Relaxed structures from a DFT study of these cases:
- the Zr-H pair (Zr on Cu's site and interstitial H) in Cu (Fm-3m); 108-site supercell
- Zr on Cu's site in Cu (Fm-3m); 108-site supercell
- interstitial H in Cu (Fm-3m); 108-site supercell

They can include metastable forms, forms that only their symmetry keeps from distorting, and reference structures, such as a clean host or a free molecule. Many lattices were held, and may come from another functional. Learned potentials proposed many of the starting structures, and made any amorphous part.

A supercell with Zr in place of Cu and interstitial H (107 Cu, 1 H and 1 Zr atoms), relaxed in r2SCAN:
109
Lattice="0 0 10.7158 10.7158 0 0 0 10.7158 0" pbc="T T T"
Cu 1.786 1.784 0.004
Cu 0.033 3.605 0.002
Cu 3.539 3.605 0.002
Cu 1.786 5.358 0.006
Cu 5.36 5.358 0.004
Cu 8.928 5.358 0.004
Cu 0.033 7.111 0.002
Cu 3.539 7.111 0.002
Cu 1.786 8.932 0.004
Cu 1.786 0 1.786
Cu 5.272 0 1.849
Cu 9.016 0 1.849
Cu 0.015 1.803 1.802
Cu 3.557 1.803 1.802
Cu 7.144 1.872 1.849
Cu 1.786 3.579 1.796
Cu 5.341 3.587 1.802
Cu 8.946 3.587 1.802
Cu 0.007 5.358 1.796
Cu 3.565 5.358 1.796
Cu 7.144 5.358 1.786
Cu 1.786 7.137 1.796
Cu 5.341 7.129 1.802
Cu 8.946 7.129 1.802
Cu 7.144 8.843 1.849
Cu 0.015 8.913 1.802
Cu 3.557 8.913 1.802
H 7.144 0 1.984
Cu 0.024 0 3.604
Cu 3.548 0 3.604
Cu 1.786 1.795 3.578
Cu 5.336 1.808 3.612
Cu 8.952 1.808 3.612
Cu 0.01 3.582 3.578
Cu 3.562 3.582 3.578
Cu 7.144 3.596 3.604
Cu 1.786 5.358 3.574
Cu 5.349 5.358 3.578
Cu 8.938 5.358 3.578
Cu 0.01 7.133 3.578
Cu 3.562 7.133 3.578
Cu 7.144 7.12 3.604
Cu 1.786 8.921 3.578
Cu 5.336 8.908 3.612
Cu 8.952 8.908 3.612
Cu 7.144 0 3.683
Cu 1.786 0 5.348
Cu 7.144 5.358 5.348
Cu 5.341 0 5.378
Cu 8.946 0 5.378
Cu 0.019 1.802 5.36
Cu 3.553 1.802 5.36
Cu 7.144 1.802 5.378
Cu 1.786 3.584 5.353
Cu 5.342 3.591 5.36
Cu 8.946 3.591 5.36
Cu 0.012 5.358 5.353
Cu 3.56 5.358 5.353
Cu 1.786 7.132 5.353
Cu 5.342 7.125 5.36
Cu 8.946 7.125 5.36
Cu 0.019 8.914 5.36
Cu 3.553 8.914 5.36
Cu 7.144 8.913 5.378
Cu 0.05 0 7.106
Cu 3.522 0 7.106
Cu 1.786 1.802 7.133
Cu 5.332 1.812 7.122
Cu 8.956 1.812 7.122
Cu 0.015 3.587 7.135
Cu 3.557 3.587 7.135
Cu 7.144 3.622 7.106
Cu 1.786 5.358 7.135
Cu 5.342 5.358 7.133
Cu 8.946 5.358 7.133
Cu 0.015 7.129 7.135
Cu 3.557 7.129 7.135
Cu 7.144 7.094 7.106
Cu 1.786 8.914 7.133
Cu 5.332 8.904 7.122
Cu 8.956 8.904 7.122
Cu 7.144 0 7.162
Cu 5.257 0 8.831
Cu 9.03 0 8.831
Cu 7.144 1.886 8.831
Cu 7.144 8.829 8.831
Cu 1.786 0 8.931
Cu 0.03 1.808 8.912
Cu 3.542 1.808 8.912
Cu 1.786 3.586 8.924
Cu 5.336 3.602 8.912
Cu 8.951 3.602 8.912
Cu 0.014 5.358 8.924
Cu 3.558 5.358 8.924
Cu 7.144 5.358 8.931
Cu 1.786 7.13 8.924
Cu 5.336 7.114 8.912
Cu 8.951 7.114 8.912
Cu 0.03 8.908 8.912
Cu 3.542 8.908 8.912
Zr 7.144 0 10.626
Cu 3.581 0 10.709
Cu 10.707 0 10.709
Cu 5.281 1.863 10.7
Cu 9.007 1.863 10.7
Cu 7.144 3.563 10.709
Cu 7.144 7.153 10.709
Cu 5.281 8.853 10.7
Cu 9.007 8.853 10.7

A supercell with Zr in place of Cu and interstitial H (107 Cu, 1 H and 1 Zr atoms), relaxed in r2SCAN:
109
Lattice="0 0 10.7158 10.7158 0 0 0 10.7158 0" pbc="T T T"
Cu 3.583 0 0
Cu 3.538 3.606 -0.001
Cu 7.144 3.561 0
Cu 1.789 0.005 1.785
Cu 0.032 1.809 1.802
Cu 3.551 1.803 1.803
Cu 1.789 3.583 1.797
Cu 5.341 3.592 1.803
Cu 8.946 3.594 1.802
Cu 0.015 5.356 1.795
Cu 3.561 5.355 1.797
Cu 7.139 5.355 1.785
Cu 1.788 7.129 1.795
Cu 5.335 7.112 1.802
Cu 8.943 7.091 1.799
Cu 0.053 8.917 1.799
Cu 3.55 8.913 1.802
H 8.928 8.932 1.784
Cu 5.284 0.003 1.864
Cu 9.006 0.053 1.862
Cu 7.14 1.86 1.864
Cu 7.091 8.854 1.862
Cu 0.038 0.01 3.61
Cu 3.54 0.001 3.606
Cu 7.134 0.01 3.576
Cu 1.79 1.8 3.585
Cu 5.339 1.805 3.598
Cu 8.946 1.809 3.604
Cu 0.011 3.582 3.582
Cu 3.563 3.581 3.583
Cu 7.143 3.604 3.606
Cu 1.788 5.356 3.582
Cu 5.344 5.354 3.585
Cu 8.939 5.356 3.587
Cu 0.015 7.129 3.587
Cu 3.562 7.133 3.582
Cu 7.134 7.105 3.61
Cu 1.788 8.92 3.587
Cu 5.335 8.914 3.604
Cu 8.943 8.917 3.625
Cu 1.788 0.003 5.36
Cu 5.355 0.002 5.364
Cu 8.929 0.005 5.361
Cu 0.013 1.8 5.362
Cu 3.562 1.797 5.36
Cu 7.142 1.789 5.364
Cu 1.787 3.58 5.359
Cu 5.347 3.582 5.36
Cu 8.94 3.583 5.361
Cu 0.01 5.356 5.36
Cu 3.564 5.356 5.359
Cu 7.141 5.356 5.36
Cu 1.788 7.134 5.36
Cu 5.344 7.131 5.362
Cu 8.939 7.129 5.36
Cu 0.015 8.92 5.36
Cu 3.561 8.919 5.361
Cu 7.139 8.931 5.361
Cu 0.034 0.001 7.112
Cu 3.538 0.001 7.11
Cu 1.788 1.797 7.134
Cu 5.341 1.803 7.122
Cu 8.947 1.803 7.123
Cu 0.011 3.581 7.135
Cu 3.563 3.581 7.135
Cu 7.143 3.606 7.11
Cu 1.787 5.356 7.136
Cu 5.347 5.356 7.134
Cu 8.94 5.355 7.133
Cu 0.011 7.133 7.134
Cu 3.563 7.133 7.135
Cu 7.143 7.11 7.112
Cu 1.789 8.919 7.133
Cu 5.341 8.913 7.123
Cu 8.946 8.913 7.122
Cu 7.144 0 7.155
Cu 5.275 0.001 8.847
Cu 7.143 1.869 8.847
Cu 1.792 0.002 8.927
Cu 9.008 0.003 8.856
Cu 0.026 1.805 8.911
Cu 3.551 1.803 8.913
Cu 1.788 3.582 8.918
Cu 5.341 3.593 8.913
Cu 8.947 3.592 8.913
Cu 0.013 5.354 8.916
Cu 3.562 5.356 8.918
Cu 7.142 5.352 8.927
Cu 1.79 7.131 8.916
Cu 5.339 7.118 8.911
Cu 8.946 7.112 8.907
Cu 0.032 8.914 8.907
Cu 3.551 8.913 8.913
Cu 7.14 8.851 8.856
Cu 0.004 0.01 10.706
Zr 7.12 0.024 10.692
Cu 1.792 1.789 10.714
Cu 5.275 1.869 10.715
Cu 9.008 1.86 10.712
Cu 0.034 3.604 10.714
Cu 1.788 5.356 10.713
Cu 5.355 5.352 10.714
Cu 8.929 5.355 10.711
Cu 0.038 7.105 10.706
Cu 3.54 7.11 10.714
Cu 7.134 7.14 10.706
Cu 1.789 8.931 10.711
Cu 5.284 8.851 10.712
Cu 9.006 8.854 10.663

A supercell with Zr in place of Cu and interstitial H (107 Cu, 1 H and 1 Zr atoms), relaxed in r2SCAN:
109
Lattice="0 0 10.7158 10.7158 0 0 0 10.7158 0" pbc="T T T"
Cu 3.582 0 0.036
Zr 7.161 0 0.013
Cu 10.698 0 0.009
Cu 1.773 1.795 0.012
Cu 5.297 1.866 0.012
Cu 9.007 1.868 0.004
Cu 0.03 3.61 0.003
Cu 3.541 3.603 0.004
Cu 7.148 3.568 0.001
Cu 1.787 5.358 0.002
Cu 5.361 5.358 0
Cu 8.928 5.358 0.001
Cu 0.03 7.106 0.003
Cu 3.541 7.113 0.004
Cu 7.148 7.148 0.001
Cu 5.297 8.849 0.012
Cu 9.007 8.848 0.004
Cu 1.773 8.921 0.012
Cu 1.778 0 1.788
Cu 0.017 1.807 1.808
Cu 3.551 1.806 1.804
Cu 1.785 3.586 1.8
Cu 5.345 3.597 1.804
Cu 8.945 3.597 1.804
Cu 0.01 5.358 1.798
Cu 3.563 5.358 1.796
Cu 7.145 5.358 1.785
Cu 1.785 7.13 1.8
Cu 5.345 7.118 1.804
Cu 8.945 7.119 1.804
Cu 0.017 8.909 1.808
Cu 3.551 8.91 1.804
Cu 5.29 0 1.863
Cu 9.009 0 1.871
Cu 7.146 1.866 1.864
Cu 7.146 8.85 1.864
Cu 0.033 0 3.607
Cu 3.54 0 3.607
Cu 7.146 0 3.562
Cu 1.785 1.798 3.582
Cu 5.343 1.804 3.593
Cu 8.945 1.805 3.593
Cu 0.007 3.583 3.581
Cu 3.564 3.582 3.58
Cu 7.145 3.607 3.604
Cu 1.786 5.358 3.58
Cu 5.349 5.358 3.581
Cu 8.94 5.358 3.583
Cu 0.007 7.133 3.581
Cu 3.564 7.134 3.58
Cu 7.145 7.108 3.604
Cu 1.785 8.918 3.582
Cu 5.343 8.912 3.593
Cu 8.945 8.91 3.593
Cu 1.78 0 5.357
Cu 5.365 0 5.354
Cu 8.93 0 5.352
Cu 0.005 1.8 5.354
Cu 3.561 1.802 5.356
Cu 7.148 1.789 5.351
Cu 1.784 3.584 5.355
Cu 5.351 3.586 5.354
Cu 8.939 3.584 5.357
Cu 0.007 5.358 5.357
Cu 3.565 5.358 5.357
Cu 7.145 5.358 5.358
Cu 1.784 7.132 5.355
Cu 5.351 7.13 5.354
Cu 8.939 7.131 5.357
Cu 0.005 8.916 5.354
Cu 3.561 8.914 5.356
Cu 7.148 8.927 5.351
Cu 0.028 0 7.103
Cu 3.542 0 7.078
Cu 7.152 0 7.139
Cu 1.773 1.807 7.124
Cu 5.354 1.812 7.111
Cu 8.944 1.803 7.119
Cu 0.003 3.585 7.133
Cu 3.564 3.583 7.131
Cu 7.147 3.606 7.111
Cu 1.785 5.358 7.135
Cu 5.35 5.358 7.134
Cu 8.939 5.358 7.134
Cu 0.003 7.131 7.133
Cu 3.564 7.133 7.131
Cu 7.147 7.11 7.111
Cu 1.773 8.909 7.124
Cu 5.354 8.904 7.111
Cu 8.944 8.912 7.119
Cu 5.333 0 8.844
Cu 1.729 0 8.934
H 3.518 0 8.915
Cu 9.01 0 8.853
Cu 0.015 1.812 8.914
Cu 3.551 1.837 8.915
Cu 7.146 1.861 8.855
Cu 1.781 3.585 8.921
Cu 5.348 3.593 8.915
Cu 8.943 3.595 8.914
Cu 0.007 5.358 8.92
Cu 3.564 5.358 8.92
Cu 7.144 5.358 8.931
Cu 1.781 7.131 8.921
Cu 5.348 7.123 8.915
Cu 8.943 7.121 8.914
Cu 0.015 8.904 8.914
Cu 3.551 8.878 8.915
Cu 7.146 8.855 8.855

A supercell with Zr in place of Cu and interstitial H (107 Cu, 1 H and 1 Zr atoms), relaxed in r2SCAN:
109
Lattice="0 0 10.7158 10.7158 0 0 0 10.7158 0" pbc="T T T"
Cu 0.043 3.615 0
Cu 1.789 5.361 -0.001
Cu 5.28 8.852 0.002
H 8.343 1.199 1.199
Cu 0.04 1.803 1.803
Cu 3.547 1.806 1.806
Cu 1.79 3.589 1.799
Cu 5.318 3.616 1.803
Cu 8.947 3.612 1.803
Cu 0.017 5.362 1.799
Cu 3.558 5.364 1.798
Cu 7.14 5.356 1.785
Cu 1.792 7.13 1.798
Cu 5.338 7.119 1.803
Cu 8.949 7.119 1.806
Cu 0.044 8.89 1.803
Cu 3.547 8.91 1.803
Cu 1.784 10.711 1.785
Cu 7.035 1.903 1.903
Cu 7.138 8.844 1.864
Cu 9.047 10.607 1.903
Cu 5.272 10.71 1.864
Cu 0.043 0 3.615
Cu 1.79 1.799 3.589
Cu 5.318 1.803 3.616
Cu 8.947 1.803 3.612
Cu 0.007 3.579 3.579
Cu 3.558 3.587 3.587
Cu 7.143 3.615 3.615
Cu 1.787 5.359 3.585
Cu 5.343 5.363 3.589
Cu 8.943 5.362 3.589
Cu 0.015 7.13 3.587
Cu 3.563 7.135 3.585
Cu 7.141 7.105 3.608
Cu 1.791 8.915 3.589
Cu 5.338 8.91 3.595
Cu 8.946 8.89 3.616
Cu 3.533 10.713 3.608
Cu 7.135 10.707 3.576
Cu 1.789 -0.001 5.361
Cu 0.017 1.799 5.362
Cu 3.558 1.798 5.364
Cu 7.14 1.785 5.356
Cu 1.787 3.585 5.359
Cu 5.343 3.589 5.363
Cu 8.943 3.589 5.362
Cu 0.013 5.359 5.359
Cu 3.564 5.361 5.361
Cu 7.143 5.361 5.361
Cu 1.789 7.135 5.361
Cu 5.345 7.134 5.361
Cu 8.942 7.13 5.364
Cu 0.017 8.915 5.363
Cu 3.562 8.917 5.361
Cu 7.139 8.924 5.362
Cu 5.352 10.711 5.362
Cu 8.929 10.711 5.356
Cu 1.792 1.798 7.13
Cu 5.338 1.803 7.119
Cu 8.949 1.806 7.119
Cu 0.015 3.587 7.13
Cu 3.563 3.585 7.135
Cu 7.141 3.608 7.105
Cu 1.789 5.361 7.135
Cu 5.345 5.361 7.134
Cu 8.942 5.364 7.13
Cu 0.013 7.135 7.135
Cu 3.564 7.136 7.136
Cu 7.142 7.112 7.112
Cu 1.789 8.917 7.134
Cu 5.341 8.913 7.125
Cu 8.947 8.91 7.119
Cu 0.036 10.713 7.105
Cu 3.54 10.714 7.112
Cu 7.141 10.713 7.148
Cu 7.138 1.864 8.844
Cu 9.008 10.71 8.844
Cu 5.28 0.002 8.852
Cu 0.044 1.803 8.89
Cu 3.547 1.803 8.91
Cu 1.791 3.589 8.915
Cu 5.338 3.595 8.91
Cu 8.946 3.616 8.89
Cu 0.017 5.363 8.915
Cu 3.562 5.361 8.917
Cu 7.139 5.362 8.924
Cu 1.789 7.134 8.917
Cu 5.341 7.125 8.913
Cu 8.947 7.119 8.91
Cu 0.023 8.91 8.91
Cu 3.554 8.913 8.913
Cu 7.146 8.852 8.852
Cu 1.79 10.711 8.924
Cu 9.047 1.903 10.607
Cu 1.784 1.785 10.711
Cu 5.272 1.864 10.71
Cu 3.533 3.608 10.713
Cu 7.135 3.576 10.707
Cu 5.352 5.362 10.711
Cu 8.929 5.356 10.711
Cu 0.036 7.105 10.713
Cu 3.54 7.112 10.714
Cu 7.141 7.148 10.713
Cu 9.008 8.844 10.71
Cu 1.79 8.924 10.711
Cu 0.004 10.707 10.707
Cu 3.576 10.713 10.713
Zr 7.137 10.709 10.709

A supercell with Zr in place of Cu and interstitial H (107 Cu, 1 H and 1 Zr atoms), relaxed in r2SCAN:
109
Lattice="0 0 10.7158 10.7158 0 0 0 10.7158 0" pbc="T T T"
Zr 7.144 0.023 0
Cu 1.787 1.782 0.004
Cu 9.032 1.857 0.005
Cu 0.038 3.61 0.002
Cu 3.522 3.616 0.008
Cu 7.188 3.598 0.044
Cu 1.783 5.369 0.001
Cu 5.357 5.369 0.005
Cu 8.938 5.367 0.002
Cu 0.028 7.118 0.001
Cu 3.541 7.116 0
Cu 7.147 7.155 0.003
Cu 1.781 8.923 0
Cu 5.288 8.86 0
Cu 3.558 10.691 0
Cu 10.715 10.711 0.001
Cu 5.177 1.812 0.089
Cu 0.028 1.801 1.808
Cu 3.518 1.798 1.835
Cu 1.78 3.59 1.802
Cu 5.336 3.601 1.821
Cu 8.955 3.594 1.811
Cu 0.01 5.367 1.798
Cu 3.561 5.364 1.798
Cu 7.146 5.367 1.794
Cu 1.784 7.137 1.797
Cu 5.343 7.128 1.803
Cu 8.946 7.132 1.802
Cu 0.018 8.915 1.802
Cu 3.549 8.91 1.804
Cu 1.78 10.707 1.791
Cu 9.005 0.004 1.861
Cu 7.149 1.857 1.888
Cu 7.143 8.867 1.854
Cu 5.278 10.709 1.869
Cu 1.779 1.797 3.59
Cu 5.338 1.8 3.599
Cu 8.952 1.801 3.6
Cu 0.009 3.588 3.581
Cu 3.558 3.586 3.586
Cu 7.146 3.61 3.61
Cu 1.785 5.364 3.58
Cu 5.347 5.364 3.585
Cu 8.942 5.367 3.582
Cu 0.008 7.14 3.58
Cu 3.562 7.136 3.582
Cu 7.145 7.118 3.6
Cu 1.784 8.917 3.582
Cu 5.341 8.911 3.593
Cu 8.946 8.915 3.59
Cu 0.032 10.713 3.604
Cu 3.534 10.709 3.608
Cu 7.145 10.711 3.571
Cu 0.018 1.797 5.351
Cu 3.556 1.794 5.354
Cu 7.148 1.782 5.359
Cu 1.786 3.584 5.358
Cu 5.346 3.585 5.357
Cu 8.946 3.59 5.352
Cu 0.008 5.364 5.357
Cu 3.563 5.36 5.358
Cu 7.145 5.369 5.355
Cu 1.785 7.136 5.357
Cu 5.347 7.133 5.358
Cu 8.941 7.137 5.356
Cu 0.01 8.917 5.356
Cu 3.559 8.915 5.357
Cu 7.144 8.923 5.353
Cu 1.784 10.711 5.356
Cu 5.355 10.707 5.352
Cu 8.934 10.707 5.352
Cu 1.782 1.794 7.128
Cu 5.336 1.79 7.105
Cu 8.979 1.798 7.09
Cu 0.014 3.586 7.13
Cu 3.562 3.577 7.134
Cu 7.152 3.616 7.094
Cu 1.786 5.36 7.135
Cu 5.349 5.36 7.133
Cu 8.942 5.364 7.133
Cu 0.01 7.136 7.134
Cu 3.561 7.133 7.133
Cu 7.144 7.116 7.113
Cu 1.785 8.915 7.131
Cu 5.339 8.907 7.117
Cu 8.948 8.91 7.121
Cu 0.036 10.709 7.106
Cu 3.536 10.712 7.108
Cu 7.144 10.691 7.13
Cu 7.233 1.812 8.749
Cu 5.277 10.699 8.849
Cu 9.013 10.709 8.85
Cu 0.027 1.8 8.91
Cu 3.533 1.79 8.908
Cu 1.785 3.585 8.918
Cu 5.324 3.604 8.896
Cu 8.965 3.601 8.908
Cu 0.013 5.364 8.919
Cu 3.561 5.36 8.921
Cu 7.149 5.369 8.929
Cu 1.786 7.133 8.919
Cu 5.341 7.125 8.913
Cu 8.947 7.128 8.915
Cu 0.021 8.911 8.913
Cu 3.546 8.907 8.911
Cu 7.144 8.86 8.86
Cu 1.78 10.707 8.926
H 6.284 2.552 9.855
Cu 8.998 8.867 10.715
